Relaxed structures from a DFT study of EtNH2 adsorbed on α-cristobalite SiO2(101) with 4.9 single silanols per nm²

They can include metastable forms and reference structures, such as a clean host or a free molecule. Learned potentials proposed many of the starting structures, and made any amorphous part.

A slab (C2H23NO64Si32), relaxed in r2SCAN+rVV10 with the first 40 atoms held:
122
Lattice="12.8567 0 0 -2.0524 12.6918 0 0 0 29" pbc="T T F"
H 7.08 2.814 5
H 3.353 5.987 5
H -0.375 9.16 5
H 8.755 12.333 5
H 1.73 0.184 5.474
H 10.859 3.357 5.474
H 7.132 6.53 5.474
H 3.405 9.703 5.474
O 5.86 1.102 6.332
O 2.133 4.275 6.332
O 11.262 7.448 6.332
O 7.535 10.621 6.332
Si 6.589 2.542 6.355
Si 2.862 5.715 6.355
Si -0.866 8.888 6.355
Si 8.264 12.061 6.355
Si 2.254 0.294 6.843
O 9.267 0.518 6.773
Si 11.383 3.467 6.843
O 5.539 3.691 6.773
Si 7.656 6.64 6.843
O 1.812 6.864 6.773
Si 3.929 9.813 6.843
O 10.941 10.037 6.773
O 0 2.816 6.898
O 9.129 5.989 6.898
O 5.402 9.162 6.898
O 1.675 12.335 6.898
Si 5.232 0.017 7.345
O 2.383 1.84 7.29
Si 1.505 3.19 7.345
O 11.512 5.013 7.29
Si 10.634 6.363 7.345
O 7.785 8.186 7.29
Si 6.907 9.536 7.345
O 4.058 11.358 7.29
O 7.806 2.577 7.414
O 4.078 5.75 7.414
O 0.351 8.923 7.414
O 9.48 12.096 7.414
Si 10.774 11.238 7.847
Si 9.108 1.72 7.851
O 10.407 2.678 7.863
Si 5.378 4.892 7.856
O 6.68 5.847 7.863
Si 1.65 8.067 7.858
O 2.954 9.019 7.864
O -0.773 12.185 7.866
O 5.265 0.631 8.835
O 1.534 3.822 8.828
O 10.662 7.001 8.824
O 6.922 10.178 8.824
O 10.508 10.669 9.334
O 8.942 1.144 9.351
O 5.192 4.326 9.359
O 1.457 7.527 9.37
O 0.11 2.119 10.231
O 9.201 5.322 10.223
O 5.49 8.493 10.236
Si 4.605 0.399 10.286
Si 0.879 3.547 10.271
Si 9.99 6.737 10.261
Si 6.266 9.915 10.269
O 1.748 11.681 10.282
O 3.601 1.619 10.601
O -0.154 4.744 10.611
O 8.968 7.937 10.602
O 5.238 11.108 10.628
Si 11.041 10.828 10.85
Si 9.42 1.355 10.885
Si 5.657 4.524 10.899
Si 1.917 7.71 10.915
O -0.346 10.179 10.953
O 10.89 0.747 11.149
O 7.134 3.922 11.146
O 3.397 7.113 11.14
O 9.52 2.92 11.269
O 5.763 6.088 11.294
O -1.656 12.382 11.273
O 5.77 0.403 11.411
Si 12.447 1.09 11.379
O 2.026 3.557 11.407
Si 8.683 4.295 11.372
O 11.148 6.739 11.39
Si 4.945 7.476 11.383
O 2.01 9.262 11.364
O 7.434 9.935 11.386
Si 1.151 10.628 11.365
Si -0.387 5.877 11.747
Si 8.742 9.059 11.749
O 8.362 0.574 11.821
Si 3.356 2.706 11.79
O 4.618 3.73 11.848
O 0.879 6.877 11.837
O 10.023 10.045 11.835
Si 5.055 12.25 11.763
O -0.155 1.77 12.839
O 8.915 4.991 12.832
O 5.15 8.187 12.837
O 1.231 11.28 12.853
H 0.922 12.19 12.941
H 0.765 1.768 13.145
O 3.043 1.959 13.177
H 9.825 4.957 13.159
O -0.743 5.16 13.168
H 6.058 8.204 13.171
O 8.391 8.334 13.165
O 4.88 11.582 13.235
H -0.361 4.29 13.328
H 8.717 7.436 13.291
H 4.751 10.627 13.269
H 6.108 2.826 13.692
H 3.785 1.487 13.762
H 7.309 1.598 14.118
H 5.333 0.064 14.184
C 6.609 2.331 14.525
N 4.75 0.732 14.687
H 7.189 3.08 15.064
H 4.181 0.182 15.322
C 5.605 1.668 15.447
H 4.951 2.417 15.899
H 6.126 1.152 16.26

A slab (C2H23NO64Si32), relaxed in r2SCAN+rVV10 with the first 40 atoms held:
122
Lattice="12.8567 0 0 -2.0524 12.6918 0 0 0 29" pbc="T T F"
H 7.08 2.814 5
H 3.353 5.987 5
H -0.375 9.16 5
H 8.755 12.333 5
H 1.73 0.184 5.474
H 10.859 3.357 5.474
H 7.132 6.53 5.474
H 3.405 9.703 5.474
O 5.86 1.102 6.332
O 2.133 4.275 6.332
O 11.262 7.448 6.332
O 7.535 10.621 6.332
Si 6.589 2.542 6.355
Si 2.862 5.715 6.355
Si -0.866 8.888 6.355
Si 8.264 12.061 6.355
Si 2.254 0.294 6.843
O 9.267 0.518 6.773
Si 11.383 3.467 6.843
O 5.539 3.691 6.773
Si 7.656 6.64 6.843
O 1.812 6.864 6.773
Si 3.929 9.813 6.843
O 10.941 10.037 6.773
O 0 2.816 6.898
O 9.129 5.989 6.898
O 5.402 9.162 6.898
O 1.675 12.335 6.898
Si 5.232 0.017 7.345
O 2.383 1.84 7.29
Si 1.505 3.19 7.345
O 11.512 5.013 7.29
Si 10.634 6.363 7.345
O 7.785 8.186 7.29
Si 6.907 9.536 7.345
O 4.058 11.358 7.29
O 7.806 2.577 7.414
O 4.078 5.75 7.414
O 0.351 8.923 7.414
O 9.48 12.096 7.414
Si 9.107 1.72 7.85
O 10.407 2.678 7.862
Si 5.378 4.89 7.851
O 6.678 5.849 7.863
Si 1.65 8.064 7.852
O 2.953 9.019 7.864
Si 10.782 11.238 7.853
O -0.776 12.196 7.863
O 5.25 0.663 8.82
O 1.521 3.833 8.824
O 10.65 7.015 8.821
O 6.895 10.17 8.831
O 8.935 1.147 9.348
O 5.195 4.289 9.338
O 1.449 7.481 9.345
O 10.609 10.662 9.354
O 9.155 5.39 10.235
O 1.722 11.715 10.245
Si 4.569 0.436 10.26
O 0.04 2.204 10.255
Si 0.842 3.612 10.264
Si 9.966 6.79 10.258
O 5.433 8.577 10.321
Si 6.226 9.989 10.289
O 3.552 1.655 10.57
O -0.166 4.832 10.585
O 8.963 8.011 10.591
O 5.248 11.225 10.619
Si 9.388 1.397 10.882
Si 5.657 4.532 10.872
Si 1.923 7.706 10.878
Si 11.076 10.895 10.889
O 3.383 7.075 11.127
O 10.849 0.774 11.179
O 9.527 2.971 11.218
O 7.127 3.929 11.154
O 5.775 6.108 11.186
O 2.054 9.275 11.224
O -0.315 10.294 11.178
O -1.679 12.466 11.241
O 5.71 0.465 11.399
Si 12.401 1.149 11.387
O 1.996 3.626 11.398
Si 8.67 4.33 11.369
O 11.119 6.799 11.393
Si 4.924 7.466 11.392
O 7.419 10.007 11.391
Si 1.243 10.659 11.385
Si 3.327 2.765 11.73
Si -0.407 5.945 11.738
Si 8.735 9.137 11.73
O 8.314 0.664 11.832
O 4.594 3.766 11.825
O 0.856 6.947 11.834
O 10.01 10.125 11.837
Si 5 12.332 11.795
O 8.912 5 12.837
O -0.206 1.804 12.862
O 5.111 8.016 12.906
O 1.513 11.313 12.851
O 2.979 2.031 13.144
H 0.712 1.78 13.168
H 9.825 4.968 13.156
O -0.761 5.215 13.152
H 6.023 8.105 13.206
O 8.389 8.429 13.163
H 2.424 11.259 13.176
O 4.715 11.673 13.225
H 3.422 1.196 13.332
H -0.341 4.368 13.335
H 8.762 7.557 13.33
H 8.081 11.875 13.267
H 5.505 11.335 13.785
C 7.955 11.829 14.35
H 7.12 9.957 14.372
H 8.766 0.897 14.478
H 10.501 1.211 14.624
N 6.838 10.9 14.624
H 8.897 11.456 14.769
C 9.702 0.519 14.891
H 6.646 10.885 15.62
H 9.618 0.504 15.981

A slab (C2H23NO64Si32), relaxed in r2SCAN+rVV10 with the first 40 atoms held:
122
Lattice="12.8567 0 0 -2.0524 12.6918 0 0 0 29" pbc="T T F"
H 7.08 2.814 5
H 3.353 5.987 5
H -0.375 9.16 5
H 8.755 12.333 5
H 1.73 0.184 5.474
H 10.859 3.357 5.474
H 7.132 6.53 5.474
H 3.405 9.703 5.474
O 5.86 1.102 6.332
O 2.133 4.275 6.332
O 11.262 7.448 6.332
O 7.535 10.621 6.332
Si 6.589 2.542 6.355
Si 2.862 5.715 6.355
Si -0.866 8.888 6.355
Si 8.264 12.061 6.355
Si 2.254 0.294 6.843
O 9.267 0.518 6.773
Si 11.383 3.467 6.843
O 5.539 3.691 6.773
Si 7.656 6.64 6.843
O 1.812 6.864 6.773
Si 3.929 9.813 6.843
O 10.941 10.037 6.773
O 0 2.816 6.898
O 9.129 5.989 6.898
O 5.402 9.162 6.898
O 1.675 12.335 6.898
Si 5.232 0.017 7.345
O 2.383 1.84 7.29
Si 1.505 3.19 7.345
O 11.512 5.013 7.29
Si 10.634 6.363 7.345
O 7.785 8.186 7.29
Si 6.907 9.536 7.345
O 4.058 11.358 7.29
O 7.806 2.577 7.414
O 4.078 5.75 7.414
O 0.351 8.923 7.414
O 9.48 12.096 7.414
Si 9.107 1.72 7.851
O 10.408 2.677 7.862
Si 5.378 4.89 7.851
O 6.678 5.849 7.863
Si 1.649 8.064 7.851
O 2.952 9.018 7.864
Si 10.782 11.238 7.853
O -0.776 12.196 7.863
O 5.249 0.66 8.822
O 1.522 3.835 8.823
O 10.653 7.016 8.819
O 6.898 10.169 8.831
O 5.194 4.293 9.34
O 1.443 7.48 9.343
O 8.934 1.15 9.35
O 10.608 10.664 9.355
O 9.156 5.387 10.227
O 1.72 11.714 10.25
Si 4.57 0.433 10.264
O 0.044 2.2 10.251
Si 0.842 3.61 10.262
Si 9.966 6.788 10.254
O 5.428 8.579 10.318
Si 6.226 9.988 10.287
O 3.555 1.655 10.574
O -0.17 4.826 10.585
O 8.961 8.007 10.587
O 5.254 11.229 10.613
Si 9.385 1.399 10.885
Si 5.655 4.538 10.874
Si 1.919 7.702 10.876
Si 11.074 10.895 10.891
O 3.379 7.069 11.118
O 10.848 0.778 11.178
O 9.524 2.974 11.223
O 7.125 3.935 11.155
O 5.774 6.114 11.19
O 2.05 9.271 11.224
O -0.319 10.293 11.181
O -1.683 12.465 11.248
O 5.711 0.462 11.403
Si 12.4 1.151 11.387
O 1.996 3.625 11.396
Si 8.669 4.334 11.366
O 11.118 6.797 11.391
Si 4.917 7.47 11.39
O 7.416 9.999 11.392
Si 1.24 10.655 11.388
Si 3.328 2.767 11.731
Si -0.41 5.941 11.738
Si 8.734 9.131 11.727
O 8.314 0.666 11.838
O 4.593 3.77 11.825
O 0.854 6.943 11.833
O 10.006 10.123 11.836
Si 5.003 12.33 11.794
O 8.914 5.014 12.83
O -0.205 1.812 12.858
O 5.084 8.027 12.903
O 1.511 11.304 12.856
O 2.979 2.037 13.146
H 9.827 4.98 13.149
H 0.716 1.797 13.159
O -0.767 5.212 13.152
H 5.988 8.165 13.205
O 8.399 8.421 13.163
H 2.423 11.249 13.18
O 4.716 11.655 13.218
H 8.089 11.817 13.237
H 3.422 1.203 13.336
H -0.356 4.359 13.329
H 8.734 7.528 13.304
H 5.502 11.292 13.764
C 7.922 11.839 14.315
H 7.182 9.938 14.407
H 9.595 0.146 14.545
N 6.845 10.875 14.611
H 9.607 10.578 14.808
H 9.979 12.305 14.77
C 9.222 11.57 15.053
H 6.637 10.89 15.605
H 9.083 11.628 16.135

A slab (C2H23NO64Si32), relaxed in r2SCAN+rVV10 with the first 40 atoms held:
122
Lattice="12.8567 0 0 -2.0524 12.6918 0 0 0 29" pbc="T T F"
H 7.08 2.814 5
H 3.353 5.987 5
H -0.375 9.16 5
H 8.755 12.333 5
H 1.73 0.184 5.474
H 10.859 3.357 5.474
H 7.132 6.53 5.474
H 3.405 9.703 5.474
O 5.86 1.102 6.332
O 2.133 4.275 6.332
O 11.262 7.448 6.332
O 7.535 10.621 6.332
Si 6.589 2.542 6.355
Si 2.862 5.715 6.355
Si -0.866 8.888 6.355
Si 8.264 12.061 6.355
Si 2.254 0.294 6.843
O 9.267 0.518 6.773
Si 11.383 3.467 6.843
O 5.539 3.691 6.773
Si 7.656 6.64 6.843
O 1.812 6.864 6.773
Si 3.929 9.813 6.843
O 10.941 10.037 6.773
O 0 2.816 6.898
O 9.129 5.989 6.898
O 5.402 9.162 6.898
O 1.675 12.335 6.898
Si 5.232 0.017 7.345
O 2.383 1.84 7.29
Si 1.505 3.19 7.345
O 11.512 5.013 7.29
Si 10.634 6.363 7.345
O 7.785 8.186 7.29
Si 6.907 9.536 7.345
O 4.058 11.358 7.29
O 7.806 2.577 7.414
O 4.078 5.75 7.414
O 0.351 8.923 7.414
O 9.48 12.096 7.414
Si 5.378 4.89 7.85
Si 9.106 1.72 7.852
O 10.407 2.676 7.862
O 6.678 5.849 7.863
Si 1.65 8.064 7.852
O 2.953 9.019 7.864
Si 10.782 11.239 7.853
O -0.776 12.197 7.863
O 5.248 0.671 8.816
O 1.523 3.835 8.823
O 10.651 7.014 8.821
O 6.897 10.169 8.832
O 5.193 4.286 9.336
O 1.452 7.482 9.346
O 8.927 1.149 9.351
O 10.614 10.668 9.358
O 0.037 2.205 10.248
O 9.15 5.391 10.234
O 1.733 11.72 10.245
Si 4.571 0.446 10.257
Si 0.839 3.613 10.26
Si 9.963 6.79 10.257
O 5.424 8.586 10.325
Si 6.226 9.993 10.29
O 3.547 1.659 10.568
O -0.17 4.833 10.579
O 8.963 8.015 10.587
O 5.252 11.232 10.615
Si 9.381 1.397 10.886
Si 5.652 4.534 10.869
Si 1.919 7.71 10.882
Si 11.078 10.905 10.895
O 3.379 7.081 11.141
O 10.845 0.78 11.174
O 9.519 2.972 11.221
O 7.121 3.932 11.158
O 5.772 6.111 11.174
O 2.05 9.278 11.226
O -0.311 10.311 11.19
O -1.685 12.475 11.251
O 5.719 0.49 11.387
Si 12.394 1.159 11.387
O 1.991 3.628 11.397
Si 8.665 4.332 11.369
O 11.115 6.798 11.394
Si 4.923 7.468 11.392
O 7.418 10.008 11.393
Si 1.25 10.669 11.389
Si 3.322 2.768 11.729
Si -0.411 5.943 11.736
Si 8.736 9.142 11.726
O 8.315 0.66 11.845
O 4.587 3.773 11.823
O 0.85 6.949 11.834
O 10.014 10.124 11.837
Si 4.993 12.336 11.791
O 8.91 5.006 12.836
O -0.213 1.83 12.854
O 5.136 8.007 12.909
O 1.536 11.326 12.851
O 2.98 2.033 13.143
O -0.76 5.204 13.147
H 2.461 11.307 13.144
H 0.703 1.799 13.165
H 9.823 4.97 13.153
H 6.058 8.063 13.185
O 8.392 8.424 13.158
O 4.656 11.665 13.205
H 3.406 1.186 13.318
H -0.371 4.336 13.302
H 8.78 7.558 13.323
H 5.364 11.147 13.747
H 7.746 12.498 13.691
H 8.936 11.31 14.237
H 7.033 9.774 14.314
C 8.217 12.062 14.572
N 6.395 10.435 14.75
H 10.824 0.155 15.086
H 5.808 9.899 15.38
C 7.178 11.444 15.489
H 6.481 12.208 15.842
H 7.664 11.01 16.37
